Relaxed structures from a DFT study of the etch step (*Si)SiCl3 → *SiCl + SiCl2(g) (SiCl2 leaving; once the site has reacted with 2 Cl2) on Si(100)-(2×1), with one Cl on each dimer atom

They can include metastable forms and reference structures, such as a clean host or a free molecule. Learned potentials proposed many of the starting structures, and made any amorphous part.

A slab (Cl10H16Si55), relaxed in r2SCAN+rVV10 with the first 32 atoms held:
81
Lattice="10.8715 0 0 0 10.8715 0 0 0 27.5" pbc="T T F"
H 0.805 0.805 6.004
H 6.24 0.804 6
H 1.913 1.913 6.004
H 7.35 1.914 6
H 3.523 3.523 6.004
H 8.958 3.522 6
H 4.63 4.63 6.004
H 10.068 4.632 6
H 0.804 6.24 6
H 6.241 6.241 6.004
H 1.914 7.35 6
H 7.348 7.348 6.004
H 3.522 8.958 6
H 8.959 8.959 6.004
H 4.632 10.068 6
H 10.066 10.066 6.004
Si 0 0 6.927
Si 5.436 0 6.927
Si 2.718 2.718 6.927
Si 8.154 2.718 6.927
Si 0 5.436 6.927
Si 5.436 5.436 6.927
Si 2.718 8.154 6.927
Si 8.154 8.154 6.927
Si 4.077 1.359 8.286
Si 9.513 1.359 8.286
Si 1.359 4.077 8.286
Si 6.795 4.077 8.286
Si 4.077 6.795 8.286
Si 9.513 6.795 8.286
Si 1.359 9.513 8.286
Si 6.795 9.513 8.286
Si 8.134 0.018 9.644
Si 10.857 2.729 9.624
Si 2.713 5.449 9.635
Si 0.041 8.122 9.639
Si 2.744 10.856 9.623
Si 5.456 2.71 9.658
Si 8.111 5.439 9.665
Si 5.425 8.165 9.654
Si 1.356 1.336 10.91
Si 9.52 9.493 10.905
Si 4.081 4.1 10.96
Si 9.48 4.058 11.001
Si 6.703 6.773 11.044
Si 4.128 9.569 11.039
Si 6.793 1.359 11.079
Si 1.413 6.797 11.063
Si 2.739 2.686 12.215
Si 8.168 8.147 12.244
Si 0.004 10.848 12.238
Si 10.85 5.405 12.34
Si 8.167 2.709 12.446
Si 2.79 8.226 12.407
Si 5.463 0.02 12.523
Si 5.283 5.436 12.472
Si 1.225 3.839 13.54
Si 9.507 6.811 13.641
Si 9.543 1.229 13.711
Si 6.778 4.129 13.733
Si 1.356 9.576 13.686
Si 3.998 1.46 13.768
Si 6.993 9.509 13.755
Si 4.236 7.129 13.924
Si 0.43 2.126 14.894
Si 7.784 5.891 14.924
Si 10.492 8.54 14.861
Si 2.202 0.5 14.952
Cl 2.285 4.875 14.956
Si 6.237 7.719 15
Si 8.842 10.27 14.969
Si 5.413 2.816 15.107
Cl 3.125 7.554 15.681
Cl 6.485 1.371 16.096
Cl 4.75 4.004 16.646
Cl 0.018 2.805 16.786
Cl 8.303 5.326 16.829
Cl 0.045 7.92 16.775
Cl 2.682 0.071 16.905
Cl 6.037 8.22 16.985
Cl 8.826 10.568 17.014

A slab (Cl10H16Si55), relaxed in r2SCAN+rVV10 with the first 32 atoms held:
81
Lattice="10.8715 0 0 0 10.8715 0 0 0 27.5" pbc="T T F"
H 0.805 0.805 6.004
H 6.24 0.804 6
H 1.913 1.913 6.004
H 7.35 1.914 6
H 3.523 3.523 6.004
H 8.958 3.522 6
H 4.63 4.63 6.004
H 10.068 4.632 6
H 0.804 6.24 6
H 6.241 6.241 6.004
H 7.348 7.348 6.004
H 1.914 7.35 6
H 3.522 8.958 6
H 8.959 8.959 6.004
H 4.632 10.068 6
H 10.066 10.066 6.004
Si 0 0 6.927
Si 5.436 0 6.927
Si 2.718 2.718 6.927
Si 8.154 2.718 6.927
Si 0 5.436 6.927
Si 5.436 5.436 6.927
Si 2.718 8.154 6.927
Si 8.154 8.154 6.927
Si 4.077 1.359 8.286
Si 9.513 1.359 8.286
Si 1.359 4.077 8.286
Si 6.795 4.077 8.286
Si 4.077 6.795 8.286
Si 9.513 6.795 8.286
Si 1.359 9.513 8.286
Si 6.795 9.513 8.286
Si 8.142 0.012 9.638
Si 10.861 2.73 9.635
Si 2.716 5.439 9.632
Si 0.045 8.109 9.636
Si 5.423 8.165 9.636
Si 2.72 0.035 9.653
Si 5.455 2.7 9.66
Si 8.117 5.435 9.653
Si 9.535 9.492 10.894
Si 1.371 1.427 11.009
Si 9.468 4.048 10.994
Si 4.073 4.083 10.962
Si 6.726 6.784 11.012
Si 4.106 9.556 10.998
Si 6.804 1.349 11.07
Si 1.397 6.758 11.058
Si 8.185 8.141 12.234
Si 0.014 10.841 12.234
Si 2.746 2.815 12.394
Si 5.336 5.41 12.4
Si 10.832 5.367 12.351
Si 2.787 8.193 12.358
Si 8.18 2.689 12.455
Si 5.465 10.847 12.457
Si 9.502 6.797 13.646
Si 9.542 1.186 13.718
Si 4.04 1.378 13.723
Si 6.778 4.114 13.722
Si 1.357 9.526 13.65
Si 6.971 9.485 13.719
Si 1.106 3.892 13.784
Si 4.263 7.053 13.798
Si 2.264 0.398 14.92
Si 0.452 1.967 14.946
Si 7.762 5.887 14.918
Si 6.197 7.703 14.949
Si 10.48 8.545 14.858
Si 5.355 2.801 15.035
Si 8.786 10.243 14.959
Cl 1.045 5.074 15.488
Cl 3.095 7.145 15.513
Cl 4.143 4.021 16.152
Cl 6.462 1.689 16.343
Cl 8.264 5.332 16.832
Cl 0.093 8.054 16.797
Cl 2.816 10.771 16.836
Cl 10.842 2.338 16.909
Cl 5.849 8.191 16.915
Cl 8.592 10.45 16.998

A slab (Cl10H16Si55), relaxed in r2SCAN+rVV10 with the first 32 atoms held:
81
Lattice="10.8715 0 0 0 10.8715 0 0 0 27.5" pbc="T T F"
H 0.805 0.805 6.004
H 6.24 0.804 6
H 1.913 1.913 6.004
H 7.35 1.914 6
H 3.523 3.523 6.004
H 8.958 3.522 6
H 4.63 4.63 6.004
H 10.068 4.632 6
H 0.804 6.24 6
H 6.241 6.241 6.004
H 1.914 7.35 6
H 7.348 7.348 6.004
H 3.522 8.958 6
H 8.959 8.959 6.004
H 4.632 10.068 6
H 10.066 10.066 6.004
Si 0 0 6.927
Si 5.436 0 6.927
Si 2.718 2.718 6.927
Si 8.154 2.718 6.927
Si 0 5.436 6.927
Si 5.436 5.436 6.927
Si 2.718 8.154 6.927
Si 8.154 8.154 6.927
Si 4.077 1.359 8.286
Si 9.513 1.359 8.286
Si 1.359 4.077 8.286
Si 6.795 4.077 8.286
Si 4.077 6.795 8.286
Si 9.513 6.795 8.286
Si 1.359 9.513 8.286
Si 6.795 9.513 8.286
Si 8.135 0.016 9.644
Si 10.857 2.728 9.624
Si 2.714 5.448 9.635
Si 0.043 8.121 9.639
Si 2.743 10.859 9.627
Si 5.457 2.709 9.658
Si 8.107 5.441 9.662
Si 5.424 8.166 9.654
Si 1.36 1.345 10.919
Si 9.524 9.493 10.905
Si 4.084 4.102 10.959
Si 9.472 4.056 10.99
Si 6.702 6.776 11.045
Si 4.124 9.564 11.04
Si 6.793 1.355 11.078
Si 1.413 6.793 11.064
Si 2.745 2.699 12.227
Si 8.172 8.147 12.244
Si 0.009 10.849 12.24
Si 10.841 5.397 12.325
Si 8.17 2.705 12.444
Si 2.791 8.22 12.413
Si 5.464 0.013 12.519
Si 5.284 5.437 12.473
Si 1.217 3.849 13.544
Si 9.512 6.806 13.637
Si 9.55 1.231 13.711
Si 6.781 4.126 13.727
Si 1.358 9.574 13.689
Si 4.003 1.452 13.763
Si 6.998 9.509 13.756
Si 4.243 7.131 13.935
Si 0.438 2.126 14.897
Si 7.79 5.884 14.919
Si 10.492 8.536 14.86
Si 2.207 0.498 14.953
Cl 2.172 4.988 14.954
Si 6.252 7.715 15
Si 8.846 10.272 14.968
Si 5.409 2.815 15.096
Cl 3.159 7.591 15.703
Cl 6.483 1.399 16.122
Cl 4.682 4.021 16.589
Cl 0.027 2.798 16.792
Cl 8.305 5.31 16.823
Cl 0.046 7.917 16.774
Cl 2.687 0.076 16.907
Cl 6.074 8.213 16.989
Cl 8.831 10.576 17.011
